Relaxed structures from a DFT study of Pt on Mo's site in free-standing monolayer 2H-MoSe2

They can include metastable forms and reference structures, such as a clean host or a free molecule. Learned potentials proposed many of the starting structures, and made any amorphous part.

A slab (Mo35PtSe72, charge -1, net moment 5 μB), relaxed in r2SCAN+rVV10:
108
Lattice="19.822 0 0 -9.911 17.1663 0 0 0 19" pbc="T T F"
Se 6.605 1.903 7.843
Se 9.912 1.908 7.847
Se 4.949 4.772 7.849
Se 8.255 4.768 7.85
Se 1.651 4.868 7.804
Se -3.304 7.634 7.849
Se 3.304 7.648 7.848
Se 6.605 7.63 7.846
Se 9.908 7.631 7.85
Se 13.213 7.626 7.847
Se -4.94 10.471 7.841
Se -1.643 10.488 7.84
Se 1.647 10.492 7.844
Se 4.938 10.478 7.849
Se 8.251 10.492 7.849
Se 11.563 10.493 7.844
Se -6.524 13.299 7.771
Se -3.266 13.328 7.836
Se 0.006 13.343 7.84
Se 6.52 13.3 7.804
Se -4.87 16.164 7.771
Se -1.628 16.206 7.841
Se 1.647 16.208 7.849
Se 3.269 1.898 7.882
Se 13.214 1.906 7.861
Se 16.521 1.904 7.889
Se 0.044 1.989 7.901
Se -1.655 4.807 7.854
Se 11.561 4.768 7.852
Se 14.866 4.767 7.861
Se -0.005 7.656 7.852
Se 3.277 13.34 7.853
Se 9.9 13.384 7.882
Se 8.209 16.131 7.901
Se -8.208 16.181 7.882
Se 4.919 16.194 7.855
Mo 9.915 0 9.504
Mo -1.658 2.95 9.534
Mo 4.963 2.865 9.498
Mo 8.257 2.855 9.501
Mo 11.557 2.861 9.509
Mo 14.856 2.865 9.521
Mo 1.676 3.068 9.522
Mo -3.307 5.742 9.515
Mo 6.601 5.726 9.504
Mo 9.907 5.723 9.505
Mo 13.21 5.725 9.509
Mo 0.005 5.766 9.517
Mo 3.298 5.752 9.508
Mo -1.656 8.598 9.508
Mo 1.65 8.6 9.509
Mo 4.953 8.583 9.506
Mo 8.252 8.584 9.504
Mo 11.566 8.585 9.501
Mo 14.867 8.577 9.504
Mo -6.58 11.437 9.493
Mo -3.287 11.43 9.498
Mo 0 11.442 9.505
Mo 3.287 11.435 9.509
Mo 6.577 11.432 9.509
Mo 9.91 11.434 9.498
Mo -8.099 14.205 9.467
Mo 8.091 14.179 9.522
Mo -4.917 14.282 9.483
Mo -1.633 14.296 9.498
Mo 1.636 14.3 9.509
Mo 4.918 14.277 9.518
Mo -6.442 17.075 9.467
Mo -3.286 17.144 9.492
Mo 6.526 17.125 9.535
Mo 3.283 17.157 9.515
Pt 19.335 0.279 9.578
Se -8.314 16.243 10.94
Se 3.282 1.869 11.108
Se 9.932 13.387 11.109
Se 6.601 1.896 11.151
Se 9.904 1.907 11.163
Se 13.203 1.907 11.17
Se 16.509 1.911 11.172
Se 0.042 2.044 11.197
Se -1.66 4.828 11.189
Se 4.952 4.764 11.158
Se 8.253 4.765 11.157
Se 11.556 4.771 11.163
Se 14.86 4.776 11.17
Se 1.661 4.878 11.228
Se -3.308 7.644 11.17
Se 3.308 7.65 11.167
Se 6.607 7.628 11.163
Se 9.909 7.634 11.157
Se 13.21 7.633 11.163
Se -0.005 7.665 11.171
Se -4.946 10.482 11.156
Se -1.649 10.495 11.168
Se 1.643 10.494 11.171
Se 4.938 10.474 11.167
Se 8.26 10.493 11.158
Se 11.568 10.499 11.151
Se -6.539 13.324 11.19
Se -3.279 13.336 11.15
Se -0.004 13.345 11.168
Se 3.269 13.336 11.171
Se 6.516 13.286 11.229
Se 8.16 16.106 11.198
Se -4.899 16.166 11.19
Se -1.641 16.206 11.156
Se 1.635 16.207 11.17
Se 4.899 16.188 11.189

A slab (Mo35PtSe72, charge -1, net moment 1 μB), relaxed in HSE06:
108
Lattice="19.6876 0 0 -9.8438 17.05 0 0 0 19" pbc="T T F"
Se -8.02 16.005 7.645
Se 3.284 1.948 7.844
Se 6.585 1.898 7.845
Se 11.486 10.407 7.848
Se -6.511 13.208 7.788
Se -3.249 13.24 7.833
Se 9.799 13.257 7.838
Se -4.841 16.086 7.777
Se -1.61 16.095 7.846
Se 9.863 1.894 7.873
Se 13.146 1.891 7.918
Se -1.637 4.736 7.927
Se 8.21 4.741 7.864
Se 11.497 4.73 7.886
Se 14.78 4.717 7.92
Se 1.632 4.792 7.875
Se 4.92 4.76 7.867
Se -3.278 7.569 7.892
Se -0.005 7.58 7.899
Se 3.277 7.595 7.871
Se 6.562 7.582 7.863
Se 9.845 7.574 7.865
Se 13.132 7.565 7.877
Se -4.908 10.399 7.854
Se -1.633 10.409 7.868
Se 1.635 10.418 7.874
Se 4.904 10.414 7.87
Se 8.187 10.415 7.864
Se 6.502 13.24 7.88
Se 0.009 13.252 7.866
Se 3.267 13.257 7.893
Se 1.643 16.098 7.886
Se 4.899 16.094 7.924
Se 16.437 1.873 8.006
Se 0.057 1.859 8.087
Se 8.189 16.064 8.055
Mo -8.163 14.183 9.37
Mo -4.901 14.198 9.45
Mo -6.475 17.042 9.388
Mo 4.95 2.848 9.494
Mo 8.214 2.842 9.508
Mo 11.485 2.839 9.541
Mo 3.28 5.721 9.529
Mo 6.568 5.692 9.512
Mo 9.846 5.685 9.519
Mo 13.127 5.685 9.543
Mo -4.922 8.528 9.526
Mo -1.645 8.537 9.538
Mo 1.643 8.538 9.533
Mo 4.92 8.527 9.519
Mo 8.202 8.525 9.513
Mo 11.486 8.524 9.512
Mo 6.536 11.346 9.527
Mo -6.548 11.356 9.489
Mo -3.275 11.362 9.504
Mo -0.004 11.365 9.523
Mo 3.267 11.356 9.531
Mo 9.848 11.359 9.494
Mo -1.634 14.202 9.502
Mo 1.624 14.201 9.535
Mo -3.25 17.035 9.483
Mo -0.002 17.045 9.521
Mo 14.758 2.843 9.592
Mo -1.623 2.936 9.645
Mo 1.737 2.98 9.575
Mo -3.281 5.701 9.566
Mo -0.001 5.708 9.569
Mo 8.121 14.085 9.575
Mo 4.884 14.189 9.566
Mo 3.252 17.038 9.563
Mo 6.461 16.98 9.648
Pt 19.107 0.288 9.832
Se -8.339 16.209 10.867
Se 3.334 1.846 11.126
Se 6.573 1.881 11.143
Se 11.491 10.428 11.148
Se -6.57 13.296 11.092
Se -3.294 13.268 11.137
Se 9.91 13.278 11.117
Se -4.926 16.092 11.105
Se 9.831 1.891 11.172
Se 13.097 1.892 11.213
Se 4.934 4.733 11.155
Se 8.202 4.734 11.161
Se 11.474 4.742 11.182
Se 1.677 4.823 11.243
Se 14.754 4.757 11.214
Se -3.292 7.61 11.194
Se 0.001 7.615 11.195
Se 3.292 7.6 11.181
Se 6.568 7.578 11.165
Se 9.844 7.582 11.163
Se 13.118 7.592 11.176
Se -4.925 10.437 11.159
Se -1.65 10.436 11.175
Se 1.628 10.423 11.183
Se 4.908 10.399 11.179
Se 8.215 10.419 11.157
Se 3.24 13.235 11.195
Se 6.495 13.183 11.231
Se -0.023 13.256 11.173
Se -1.651 16.093 11.158
Se 1.598 16.09 11.193
Se 16.384 1.904 11.259
Se 0.061 2.093 11.327
Se -1.651 4.825 11.258
Se 4.811 16.059 11.259
Se 7.999 15.936 11.355

A slab (Mo35PtSe72, charge -1, net moment 3 μB), relaxed in HSE06:
108
Lattice="19.6876 0 0 -9.8438 17.05 0 0 0 19" pbc="T T F"
Se -7.989 15.973 7.632
Se -6.497 13.196 7.799
Se -3.23 13.227 7.846
Se -4.797 16.049 7.76
Se 3.207 1.907 7.906
Se 6.558 1.892 7.863
Se 9.852 1.894 7.889
Se 13.14 1.895 7.935
Se 4.902 4.744 7.883
Se 8.197 4.733 7.883
Se 11.49 4.729 7.902
Se 14.775 4.723 7.939
Se 1.62 4.825 7.879
Se -3.278 7.575 7.908
Se -0.006 7.597 7.916
Se 3.279 7.599 7.894
Se 6.557 7.574 7.879
Se 9.84 7.568 7.88
Se 13.129 7.563 7.893
Se -4.901 10.394 7.867
Se -1.623 10.412 7.883
Se 1.645 10.425 7.89
Se 4.912 10.419 7.886
Se 8.189 10.41 7.879
Se 11.488 10.402 7.863
Se 0.022 13.255 7.881
Se 3.279 13.264 7.909
Se 6.516 13.25 7.899
Se 9.8 13.254 7.854
Se -1.6 16.093 7.865
Se 1.652 16.102 7.902
Se 4.914 16.105 7.943
Se 16.428 1.886 8.018
Se -1.642 4.753 7.951
Se 0.039 1.887 8.099
Se 8.21 16.076 8.061
Mo -8.147 14.155 9.387
Mo -6.417 16.93 9.397
Mo 4.924 2.838 9.51
Mo 8.196 2.832 9.525
Mo 6.552 5.683 9.529
Mo 9.837 5.68 9.536
Mo -4.923 8.528 9.542
Mo 4.926 8.533 9.536
Mo 8.199 8.518 9.528
Mo 11.482 8.52 9.527
Mo -6.541 11.346 9.503
Mo -3.266 11.357 9.52
Mo 0.006 11.37 9.54
Mo 3.277 11.363 9.548
Mo 6.545 11.352 9.542
Mo 9.85 11.355 9.509
Mo -4.877 14.185 9.463
Mo -1.622 14.197 9.518
Mo -3.254 17.025 9.499
Mo 0.005 17.046 9.538
Mo 11.474 2.84 9.558
Mo 14.751 2.847 9.609
Mo 1.658 3.054 9.607
Mo -3.287 5.713 9.585
Mo 0 5.736 9.591
Mo 3.275 5.72 9.551
Mo 13.119 5.685 9.56
Mo -1.644 8.547 9.556
Mo 1.644 8.549 9.552
Mo 8.139 14.102 9.589
Mo 1.634 14.206 9.551
Mo 4.898 14.198 9.581
Mo 3.259 17.042 9.58
Mo -1.652 2.948 9.667
Mo 6.479 17 9.662
Pt 19.141 0.292 9.844
Se -8.315 16.187 10.865
Se 3.271 1.803 11.1
Se -6.552 13.281 11.109
Se 9.911 13.272 11.134
Se 6.546 1.873 11.158
Se 9.82 1.891 11.19
Se 13.091 1.895 11.23
Se 4.919 4.716 11.174
Se 8.189 4.727 11.175
Se 11.466 4.741 11.199
Se 14.748 4.761 11.231
Se -3.294 7.619 11.214
Se 0 7.637 11.218
Se 3.297 7.608 11.196
Se 6.565 7.571 11.182
Se 9.839 7.577 11.179
Se 13.114 7.592 11.192
Se -4.92 10.433 11.176
Se -1.642 10.442 11.194
Se 1.638 10.433 11.202
Se 4.917 10.407 11.195
Se 8.217 10.414 11.172
Se 11.494 10.424 11.162
Se 3.253 13.243 11.211
Se 6.511 13.194 11.241
Se -3.277 13.256 11.154
Se -0.01 13.26 11.191
Se -4.894 16.055 11.15
Se -1.643 16.091 11.171
Se 1.608 16.094 11.21
Se 16.371 1.91 11.28
Se 0.035 2.106 11.348
Se -1.658 4.843 11.277
Se 1.667 4.869 11.29
Se 4.829 16.069 11.271
Se 8.026 15.949 11.368

A slab (Mo35PtSe72, charge -1, net moment 1 μB), relaxed in HSE06:
108
Lattice="19.6876 0 0 -9.8438 17.05 0 0 0 19" pbc="T T F"
Se -8.034 15.988 7.641
Se 3.253 1.928 7.848
Se 6.569 1.896 7.848
Se -4.902 10.397 7.844
Se 11.493 10.392 7.844
Se -6.517 13.201 7.779
Se -3.251 13.243 7.833
Se 9.798 13.216 7.835
Se -4.856 16.08 7.784
Se 9.857 1.892 7.874
Se 13.15 1.89 7.917
Se 4.914 4.748 7.864
Se 8.205 4.733 7.864
Se 11.496 4.724 7.883
Se 14.78 4.717 7.915
Se -1.643 4.76 7.924
Se 1.627 4.803 7.879
Se -3.277 7.578 7.884
Se -0.004 7.594 7.891
Se 3.277 7.596 7.869
Se 6.557 7.572 7.862
Se 9.843 7.564 7.862
Se 13.135 7.558 7.871
Se -1.629 10.417 7.863
Se 1.639 10.425 7.871
Se 4.905 10.414 7.868
Se 8.18 10.402 7.865
Se 6.517 13.241 7.875
Se 0.013 13.26 7.865
Se 3.28 13.264 7.896
Se -1.619 16.099 7.853
Se 1.652 16.103 7.889
Se 4.93 16.099 7.923
Se 16.443 1.877 8.004
Se 0.031 1.931 8.053
Se 8.281 16.074 8.089
Mo 11.514 14.121 9.389
Mo -4.907 14.196 9.449
Mo -6.518 17.012 9.374
Mo 4.927 2.839 9.496
Mo 8.203 2.836 9.51
Mo 11.483 2.836 9.54
Mo 3.285 5.717 9.527
Mo 6.56 5.68 9.512
Mo 9.843 5.676 9.517
Mo 13.128 5.68 9.538
Mo -4.919 8.528 9.519
Mo -1.643 8.544 9.533
Mo 1.642 8.543 9.53
Mo 4.919 8.525 9.518
Mo 8.198 8.509 9.51
Mo 11.489 8.51 9.506
Mo -6.535 11.346 9.482
Mo 6.53 11.347 9.526
Mo 9.851 11.333 9.492
Mo -3.275 11.362 9.5
Mo -0.001 11.371 9.52
Mo 3.272 11.358 9.53
Mo -1.635 14.204 9.502
Mo 1.63 14.205 9.534
Mo -3.269 17.04 9.488
Mo -0.002 17.047 9.523
Mo 14.763 2.845 9.59
Mo -1.632 2.963 9.648
Mo 1.699 2.985 9.579
Mo -3.286 5.715 9.561
Mo -0.003 5.728 9.566
Mo 8.152 14.05 9.569
Mo 4.905 14.198 9.565
Mo 3.27 17.038 9.563
Mo 6.496 16.987 9.642
Pt 19.165 0.361 9.834
Se -8.366 16.164 10.87
Se 3.293 1.824 11.116
Se 6.556 1.881 11.147
Se 11.502 10.411 11.14
Se 9.91 13.225 11.13
Se -6.562 13.27 11.102
Se -3.296 13.267 11.134
Se -4.954 16.086 11.098
Se 9.828 1.89 11.174
Se 13.102 1.891 11.211
Se 4.927 4.724 11.158
Se 8.199 4.729 11.161
Se 11.475 4.738 11.179
Se 1.673 4.842 11.235
Se 14.754 4.759 11.211
Se -3.293 7.621 11.191
Se 0.001 7.63 11.195
Se 3.292 7.602 11.178
Se 6.564 7.569 11.163
Se 9.845 7.575 11.159
Se 13.121 7.587 11.17
Se -4.919 10.432 11.156
Se -1.648 10.442 11.171
Se 1.632 10.43 11.181
Se 4.909 10.399 11.179
Se 8.209 10.404 11.153
Se 3.254 13.242 11.191
Se 6.514 13.188 11.235
Se -0.019 13.261 11.172
Se -1.657 16.095 11.157
Se 1.61 16.094 11.191
Se 16.387 1.906 11.257
Se -1.659 4.855 11.257
Se 8.076 15.95 11.318
Se 4.845 16.066 11.255
Se 0.042 2.16 11.359

A slab (Mo35PtSe72, charge -2), relaxed in r2SCAN+rVV10:
108
Lattice="19.822 0 0 -9.911 17.1663 0 0 0 19" pbc="T T F"
Se -8.127 16.136 7.646
Se 6.626 1.908 7.845
Se 3.313 1.96 7.836
Se -4.941 10.478 7.843
Se 11.572 10.473 7.845
Se -6.585 13.321 7.788
Se -3.284 13.34 7.83
Se 9.87 13.317 7.836
Se -4.918 16.209 7.788
Se -1.634 16.206 7.843
Se 9.931 1.904 7.867
Se 13.246 1.898 7.911
Se 14.89 4.745 7.911
Se -1.641 4.771 7.917
Se 1.646 4.819 7.871
Se 4.953 4.789 7.867
Se 8.266 4.769 7.86
Se 11.58 4.758 7.878
Se -3.295 7.625 7.88
Se -0.001 7.634 7.89
Se 3.299 7.647 7.863
Se 6.605 7.63 7.86
Se 9.914 7.623 7.86
Se 13.228 7.613 7.868
Se -1.644 10.485 7.858
Se 1.648 10.493 7.865
Se 4.938 10.485 7.863
Se 8.24 10.482 7.867
Se 0.008 13.346 7.858
Se 3.299 13.35 7.89
Se 6.56 13.331 7.871
Se 1.66 16.207 7.879
Se 4.958 16.201 7.916
Se 16.567 1.879 8.001
Se 0.075 1.883 8.087
Se 8.318 16.159 8.087
Mo 3.353 0.027 9.399
Mo 11.564 14.249 9.399
Mo 4.979 2.861 9.502
Mo 8.271 2.858 9.511
Mo 11.57 2.853 9.539
Mo 6.613 5.727 9.515
Mo 9.916 5.719 9.519
Mo 13.225 5.719 9.539
Mo 3.296 5.761 9.53
Mo -4.95 8.589 9.521
Mo -1.652 8.599 9.533
Mo 1.655 8.6 9.531
Mo 4.951 8.585 9.52
Mo 8.258 8.576 9.515
Mo 11.571 8.574 9.511
Mo -6.583 11.437 9.489
Mo -3.298 11.442 9.502
Mo -0.003 11.446 9.52
Mo 3.291 11.432 9.531
Mo 6.569 11.431 9.53
Mo 9.922 11.424 9.502
Mo -4.951 14.303 9.453
Mo -1.648 14.301 9.502
Mo 1.637 14.297 9.533
Mo -3.286 17.149 9.49
Mo -0.003 17.158 9.521
Mo 14.872 2.857 9.59
Mo 1.781 2.994 9.578
Mo -3.296 5.745 9.562
Mo 0.003 5.749 9.569
Mo 8.209 14.127 9.577
Mo 4.934 14.288 9.568
Mo 3.287 17.148 9.561
Mo -1.627 2.972 9.651
Mo 6.524 17.089 9.651
Pt 19.227 0.343 9.844
Se -8.456 16.326 10.862
Se -6.622 13.383 11.107
Se -3.323 13.362 11.141
Se -4.99 16.209 11.107
Se 3.356 1.861 11.151
Se 6.62 1.891 11.154
Se 9.903 1.9 11.178
Se 13.198 1.899 11.215
Se 4.965 4.767 11.165
Se 8.26 4.764 11.169
Se 11.56 4.77 11.185
Se 14.865 4.786 11.216
Se 1.69 4.854 11.249
Se 6.611 7.627 11.173
Se 9.915 7.63 11.169
Se 13.217 7.639 11.178
Se -3.31 7.666 11.197
Se 0.004 7.671 11.199
Se 3.312 7.653 11.188
Se -4.954 10.509 11.165
Se -1.661 10.511 11.178
Se 1.639 10.498 11.188
Se 4.939 10.471 11.188
Se 8.264 10.483 11.165
Se 11.583 10.488 11.154
Se -0.022 13.349 11.178
Se 3.27 13.327 11.199
Se 6.552 13.275 11.249
Se 9.977 13.329 11.151
Se -1.667 16.201 11.165
Se 1.617 16.199 11.196
Se 16.508 1.913 11.265
Se -1.66 4.869 11.268
Se 4.864 16.169 11.267
Se 0.071 2.135 11.354
Se 8.097 16.037 11.354

A slab (Mo35PtSe72, charge -2, net moment 2 μB), relaxed in r2SCAN+rVV10:
108
Lattice="19.822 0 0 -9.911 17.1663 0 0 0 19" pbc="T T F"
Se -8.091 16.086 7.629
Se 6.591 1.902 7.846
Se -4.933 10.47 7.841
Se 11.572 10.464 7.843
Se -6.563 13.293 7.783
Se -3.261 13.323 7.825
Se 9.873 13.306 7.823
Se -4.858 16.163 7.752
Se -1.62 16.204 7.846
Se 3.214 1.91 7.891
Se 9.916 1.904 7.87
Se 13.236 1.905 7.914
Se -1.655 4.802 7.928
Se 4.927 4.769 7.867
Se 8.248 4.76 7.865
Se 11.568 4.757 7.882
Se 14.881 4.755 7.917
Se 1.63 4.863 7.863
Se -3.299 7.636 7.884
Se 6.596 7.621 7.861
Se 9.905 7.615 7.861
Se 13.222 7.612 7.872
Se -0.005 7.658 7.893
Se 3.299 7.654 7.873
Se -1.634 10.49 7.86
Se 1.656 10.502 7.868
Se 4.944 10.491 7.863
Se 8.239 10.474 7.863
Se 0.022 13.35 7.858
Se 6.574 13.34 7.869
Se 3.311 13.358 7.89
Se 1.669 16.213 7.881
Se 4.97 16.215 7.918
Se 16.552 1.899 7.998
Se 0.036 1.947 8.066
Se 8.341 16.182 8.074
Mo 11.577 14.22 9.39
Mo -4.92 14.284 9.45
Mo -6.51 17.037 9.39
Mo 4.942 2.848 9.501
Mo 8.246 2.847 9.513
Mo 11.554 2.855 9.543
Mo 6.59 5.715 9.518
Mo 9.902 5.713 9.522
Mo 13.212 5.72 9.544
Mo 3.294 5.762 9.538
Mo -4.953 8.591 9.525
Mo -1.654 8.612 9.54
Mo 1.654 8.614 9.538
Mo 4.955 8.591 9.523
Mo 8.25 8.567 9.515
Mo 11.563 8.569 9.512
Mo -6.575 11.422 9.488
Mo -3.29 11.437 9.504
Mo 3.3 11.441 9.533
Mo 6.579 11.435 9.527
Mo 9.92 11.417 9.496
Mo 0.007 11.453 9.524
Mo -1.636 14.295 9.503
Mo 1.648 14.304 9.535
Mo -3.287 17.142 9.487
Mo 0.004 17.161 9.524
Mo 14.86 2.866 9.594
Mo 1.667 3.08 9.599
Mo -3.308 5.765 9.57
Mo 0.001 5.787 9.579
Mo 8.228 14.147 9.566
Mo 4.948 14.298 9.565
Mo 6.541 17.111 9.644
Mo 3.294 17.154 9.564
Mo -1.664 2.996 9.658
Pt 19.25 0.379 9.826
Se -8.413 16.289 10.847
Se 3.271 1.809 11.1
Se -3.305 13.349 11.145
Se 9.98 13.324 11.144
Se -6.607 13.366 11.102
Se -4.95 16.165 11.137
Se 6.582 1.882 11.154
Se 9.887 1.9 11.182
Se 13.188 1.904 11.219
Se 4.944 4.744 11.17
Se 8.242 4.755 11.169
Se 11.546 4.769 11.19
Se 14.854 4.793 11.222
Se 6.604 7.619 11.175
Se 9.906 7.625 11.171
Se 13.208 7.64 11.182
Se -3.316 7.68 11.206
Se 0 7.699 11.212
Se 3.316 7.665 11.19
Se -4.95 10.507 11.169
Se -1.653 10.52 11.184
Se 1.65 10.511 11.194
Se 4.95 10.48 11.189
Se 8.265 10.479 11.162
Se 11.58 10.484 11.152
Se 3.286 13.338 11.198
Se 6.573 13.289 11.238
Se -0.009 13.354 11.182
Se -1.659 16.201 11.162
Se 1.627 16.204 11.2
Se 16.492 1.921 11.27
Se -1.673 4.897 11.274
Se 1.676 4.912 11.282
Se 8.138 16.059 11.337
Se 4.887 16.18 11.262
Se 0.032 2.166 11.371

A slab (Mo35PtSe72, charge -2), relaxed in HSE06:
108
Lattice="19.6876 0 0 -9.8438 17.05 0 0 0 19" pbc="T T F"
Se -8.075 16.028 7.657
Se 3.294 1.951 7.844
Se -4.909 10.408 7.848
Se -6.545 13.232 7.796
Se 9.801 13.221 7.845
Se -3.267 13.253 7.836
Se -4.888 16.101 7.795
Se -1.624 16.097 7.848
Se 6.585 1.895 7.85
Se 9.866 1.891 7.873
Se 13.158 1.885 7.918
Se -1.631 4.744 7.921
Se 8.211 4.737 7.865
Se 11.503 4.725 7.884
Se 14.79 4.712 7.918
Se 1.636 4.79 7.878
Se 4.92 4.759 7.872
Se -3.274 7.575 7.885
Se -0.002 7.584 7.895
Se 3.276 7.598 7.867
Se 6.561 7.579 7.864
Se 9.847 7.57 7.865
Se 13.139 7.56 7.873
Se -1.635 10.417 7.862
Se 1.634 10.423 7.869
Se 4.902 10.414 7.867
Se 8.183 10.409 7.873
Se 11.494 10.4 7.851
Se 6.514 13.239 7.879
Se 0.005 13.258 7.863
Se 3.275 13.26 7.895
Se 1.647 16.098 7.885
Se 4.92 16.09 7.923
Se 16.457 1.865 8.013
Se 0.072 1.875 8.1
Se 8.256 16.05 8.1
Mo 3.332 0.035 9.402
Mo 11.48 14.146 9.403
Mo 4.949 2.845 9.5
Mo 8.218 2.84 9.509
Mo 11.492 2.834 9.538
Mo 3.276 5.728 9.528
Mo 6.57 5.689 9.512
Mo 9.85 5.679 9.517
Mo 13.136 5.68 9.538
Mo -4.918 8.532 9.519
Mo -1.643 8.544 9.531
Mo 1.643 8.544 9.528
Mo 4.917 8.528 9.517
Mo 8.202 8.515 9.513
Mo 11.493 8.513 9.509
Mo 6.521 11.349 9.528
Mo 9.855 11.341 9.501
Mo -6.54 11.359 9.488
Mo -3.278 11.367 9.5
Mo -0.006 11.37 9.517
Mo 3.266 11.355 9.528
Mo -4.922 14.208 9.454
Mo -1.639 14.206 9.5
Mo 1.623 14.201 9.531
Mo -3.264 17.034 9.488
Mo -0.004 17.042 9.519
Mo 14.771 2.838 9.592
Mo 1.774 2.977 9.578
Mo -3.274 5.71 9.561
Mo 0.002 5.715 9.567
Mo 8.154 14.025 9.579
Mo 4.896 14.191 9.568
Mo 3.262 17.03 9.562
Mo -1.616 2.963 9.652
Mo 6.471 16.968 9.653
Pt 19.094 0.343 9.85
Se -8.404 16.218 10.857
Se 3.34 1.853 11.143
Se 6.578 1.879 11.146
Se 11.505 10.413 11.146
Se 9.909 13.231 11.145
Se -6.579 13.291 11.101
Se -3.304 13.274 11.132
Se -4.957 16.102 11.101
Se 9.837 1.888 11.17
Se 13.108 1.886 11.209
Se 4.933 4.738 11.155
Se 8.205 4.732 11.159
Se 11.482 4.737 11.177
Se 1.681 4.828 11.24
Se 14.764 4.755 11.208
Se -3.288 7.618 11.188
Se 0.003 7.622 11.189
Se 3.289 7.605 11.179
Se 6.566 7.576 11.163
Se 9.848 7.577 11.16
Se 13.127 7.587 11.17
Se -4.921 10.439 11.156
Se -1.652 10.442 11.169
Se 1.625 10.428 11.179
Se 4.902 10.399 11.179
Se 8.206 10.408 11.155
Se 3.244 13.236 11.19
Se 6.504 13.18 11.241
Se -0.025 13.259 11.169
Se -1.658 16.092 11.156
Se 1.602 16.089 11.189
Se 16.398 1.9 11.257
Se 0.075 2.132 11.341
Se -1.649 4.846 11.262
Se 8.035 15.919 11.343
Se 4.824 16.056 11.263

A slab (Mo35PtSe72, charge -2, net moment 2 μB), relaxed in HSE06:
108
Lattice="19.6876 0 0 -9.8438 17.05 0 0 0 19" pbc="T T F"
Se -8.012 15.968 7.631
Se -6.492 13.189 7.785
Se -3.229 13.227 7.841
Se -4.809 16.049 7.759
Se 3.192 1.905 7.911
Se 6.549 1.891 7.864
Se 9.85 1.892 7.889
Se 13.145 1.892 7.936
Se 4.894 4.741 7.885
Se 8.192 4.73 7.883
Se 11.489 4.726 7.901
Se 14.779 4.722 7.938
Se 1.618 4.837 7.878
Se -3.276 7.58 7.903
Se -0.006 7.605 7.913
Se 3.275 7.603 7.892
Se 6.551 7.571 7.879
Se 9.837 7.566 7.88
Se 13.131 7.56 7.89
Se -4.895 10.391 7.859
Se -1.621 10.415 7.878
Se 1.643 10.428 7.886
Se 4.905 10.416 7.883
Se 8.18 10.407 7.881
Se 11.492 10.398 7.861
Se 6.508 13.24 7.883
Se 9.796 13.235 7.855
Se 0.023 13.256 7.876
Se 3.28 13.265 7.909
Se -1.604 16.094 7.863
Se 1.655 16.102 7.9
Se 4.927 16.102 7.94
Se 16.438 1.885 8.023
Se -1.643 4.767 7.951
Se 0.038 1.926 8.097
Se 8.265 16.072 8.098
Mo -8.136 14.121 9.39
Mo -6.437 16.92 9.394
Mo 4.915 2.834 9.512
Mo 8.192 2.829 9.524
Mo 6.547 5.679 9.529
Mo 9.835 5.676 9.534
Mo -4.919 8.528 9.537
Mo 4.92 8.531 9.535
Mo 8.193 8.512 9.526
Mo 11.484 8.514 9.522
Mo -6.525 11.342 9.496
Mo 9.849 11.341 9.506
Mo -3.263 11.355 9.514
Mo 0.006 11.373 9.536
Mo 3.273 11.361 9.546
Mo 6.528 11.35 9.54
Mo -4.875 14.181 9.457
Mo -1.621 14.196 9.513
Mo 1.633 14.206 9.548
Mo -3.259 17.023 9.496
Mo 0.004 17.045 9.535
Mo 11.475 2.837 9.555
Mo 14.756 2.846 9.609
Mo 1.658 3.076 9.614
Mo -3.287 5.724 9.584
Mo 0 5.75 9.593
Mo 3.272 5.727 9.551
Mo 13.121 5.682 9.557
Mo -1.645 8.552 9.553
Mo 1.641 8.555 9.55
Mo 8.122 14.055 9.586
Mo 4.901 14.196 9.58
Mo 3.265 17.037 9.578
Mo -1.651 2.973 9.673
Mo 6.485 16.993 9.66
Pt 19.13 0.356 9.848
Se -8.355 16.181 10.833
Se 3.256 1.793 11.098
Se -6.542 13.268 11.113
Se -3.277 13.256 11.148
Se 9.918 13.25 11.13
Se -4.906 16.051 11.143
Se 6.539 1.869 11.156
Se 9.819 1.888 11.187
Se 13.095 1.891 11.226
Se 4.913 4.714 11.174
Se 8.186 4.724 11.173
Se 11.466 4.738 11.195
Se 14.75 4.762 11.228
Se -3.294 7.626 11.212
Se -0.002 7.648 11.218
Se 3.293 7.614 11.196
Se 6.56 7.569 11.18
Se 9.839 7.576 11.174
Se 13.116 7.59 11.186
Se -4.914 10.431 11.172
Se -1.642 10.446 11.19
Se 1.635 10.437 11.2
Se 4.91 10.404 11.195
Se 8.21 10.411 11.166
Se 11.5 10.42 11.153
Se 3.253 13.244 11.206
Se -0.011 13.261 11.188
Se -1.647 16.09 11.166
Se 1.611 16.093 11.206
Se 16.378 1.908 11.277
Se -1.662 4.864 11.28
Se 1.666 4.888 11.295
Se 6.503 13.184 11.256
Se 8.061 15.944 11.344
Se 4.84 16.066 11.27
Se 0.036 2.152 11.369
